Relaxed structures from a DFT study of C on O's site next to C on O's site in SiO2 (P3221)

They can include metastable forms, forms that only their symmetry keeps from distorting, and reference structures, such as a clean host or a free molecule. Many lattices were held, and may come from another functional. Learned potentials proposed many of the starting structures, and made any amorphous part.

A supercell with the defect (2 C, 94 O and 48 Si atoms), relaxed in r2SCAN:
144
Lattice="-12.2981 4.2602 0 -2.4596 -12.7805 0 7.3788 4.2602 10.8321" pbc="T T T"
Si -6.028 -10.509 0.031
Si -8.546 -6.314 0.004
Si -13.455 -6.208 0.019
Si -8.673 2.181 0.12
O -2.177 -6.208 0.353
O -7.086 -6.065 0.644
O -4.698 -1.638 0.576
O -4.597 -10.253 0.723
O -11.99 -5.954 0.653
O -9.509 -1.733 0.676
O -7.18 2.445 0.677
O -2.279 -2.567 0.919
O -12.064 2.284 0.855
O -7.087 -2.571 1.149
O -12.002 -2.391 1.127
O -4.652 1.826 1.141
O -2.115 -10.989 1.21
O -9.56 -6.785 1.173
O -4.612 -6.786 1.163
O -9.597 1.621 1.332
Si -1.226 -6.47 1.625
Si -3.661 -2.23 1.664
Si -6.074 -6.55 1.809
Si -11.016 -6.522 1.82
Si -8.521 -2.279 1.833
Si -6.107 2.007 1.803
Si -3.566 -10.74 1.865
Si -11.04 1.857 2.032
O -4.244 -3.606 2.26
O -11.596 -7.899 2.428
O -1.631 -7.803 2.442
O -6.595 -7.93 2.459
O -1.397 -5.152 2.549
O -9.106 -3.636 2.475
O -6.558 0.603 2.454
O -1.599 0.646 2.501
O 0.798 -3.738 2.856
O -3.476 -1.151 2.856
O -3.481 -9.598 3.008
O -10.912 -5.445 3.022
O -5.993 -5.425 2.967
O -8.402 -1.175 3.004
O -6.055 3.134 2.964
O 1.338 -1.168 3.072
Si -5.07 -4.214 3.501
Si -7.555 -8.525 3.616
Si -2.528 -8.449 3.623
Si -0.537 -4.308 3.624
Si -7.491 0.001 3.623
Si -2.627 0.015 3.572
Si -10.012 4.264 3.641
Si -9.993 -4.282 3.661
O -1.355 -3 4.131
O -3.615 1.164 4.13
O -6.007 -3.082 4.16
O -8.445 1.14 4.249
O -8.468 -7.362 4.257
O -3.442 -7.297 4.293
O -10.961 -3.181 4.342
O 1.38 1.152 4.324
O -4.012 -4.725 4.612
O -1.568 -9.089 4.76
O -9.005 -4.866 4.801
O -6.538 -0.585 4.794
O -1.794 -0.553 4.841
O -4.181 3.627 4.793
O -9.02 3.659 4.767
C -0.401 -5.448 5.106
Si -3.377 -6.032 5.316
Si -8.462 -6.25 5.432
Si -6.121 -2.031 5.38
Si -1.27 -1.977 5.387
Si -3.645 2.216 5.36
Si -8.539 2.262 5.411
Si 1.349 2.307 5.457
Si 1.09 -6.485 5.628
C -1.544 -5.882 5.763
O 0.239 -1.861 5.947
O -6.954 -6.05 5.988
O -2.173 2.419 5.988
O 2.55 -5.936 6.104
O -7.094 2.494 6.082
O 2.812 2.516 6.112
O -4.718 -1.904 6.155
O -7.253 -2.555 6.393
O 2.707 -2.507 6.53
O -4.629 1.651 6.509
O -4.363 -6.429 6.57
O -2.199 -2.504 6.599
O 0.307 1.868 6.618
O -6.997 6.046 6.616
O 0.475 -7.239 6.951
Si -8.639 -2.259 7.15
Si -5.887 -6.427 7.151
Si 1.238 -2.275 7.155
Si -6.04 2.012 7.205
Si -1.194 1.983 7.199
Si -1.019 -6.71 7.345
Si -3.642 -2.292 7.29
Si 3.83 1.988 7.259
O 3.2 -7.91 7.821
O 0.719 -3.646 7.833
O -1.652 0.572 7.838
O 3.263 0.589 7.84
O -3.855 4.926 7.793
O -1.922 -7.931 7.861
O -6.592 0.696 7.948
O -4.018 -3.665 8.045
O 3.878 -5.436 8.316
O -6.003 -5.328 8.335
O 1.282 -1.098 8.263
O -5.824 3.215 8.254
O -3.59 -1.106 8.383
O -1.276 3.085 8.387
O -0.993 -5.56 8.497
O 3.915 3.037 8.489
Si -4.867 4.329 8.915
Si -0.122 -4.312 9.045
Si -7.579 -0.002 9.014
Si -2.595 -0.011 9.019
Si 2.251 -0.004 8.956
Si 2.378 -8.543 9.06
Si -5.084 -4.256 9.11
Si -0.359 4.231 9.054
O -5.807 5.479 9.541
O 3.629 -3.208 9.572
O 1.348 1.161 9.613
O -1.098 -3.211 9.706
O -6.006 -3.06 9.678
O -3.489 1.153 9.683
O -1.273 5.365 9.741
O 1.454 -7.424 9.763
O 3.128 -0.687 10.128
O -4.014 3.686 10.127
O 0.902 -4.864 10.166
O -1.667 -0.679 10.161
O -6.673 -0.586 10.223
O 0.613 3.617 10.185
O 5.877 3.667 10.175
O -4.326 -4.951 10.356
Si 3.664 -2.079 10.727
Si 6.279 2.222 10.789
Si -3.566 2.302 10.815
Si 1.237 2.262 10.794
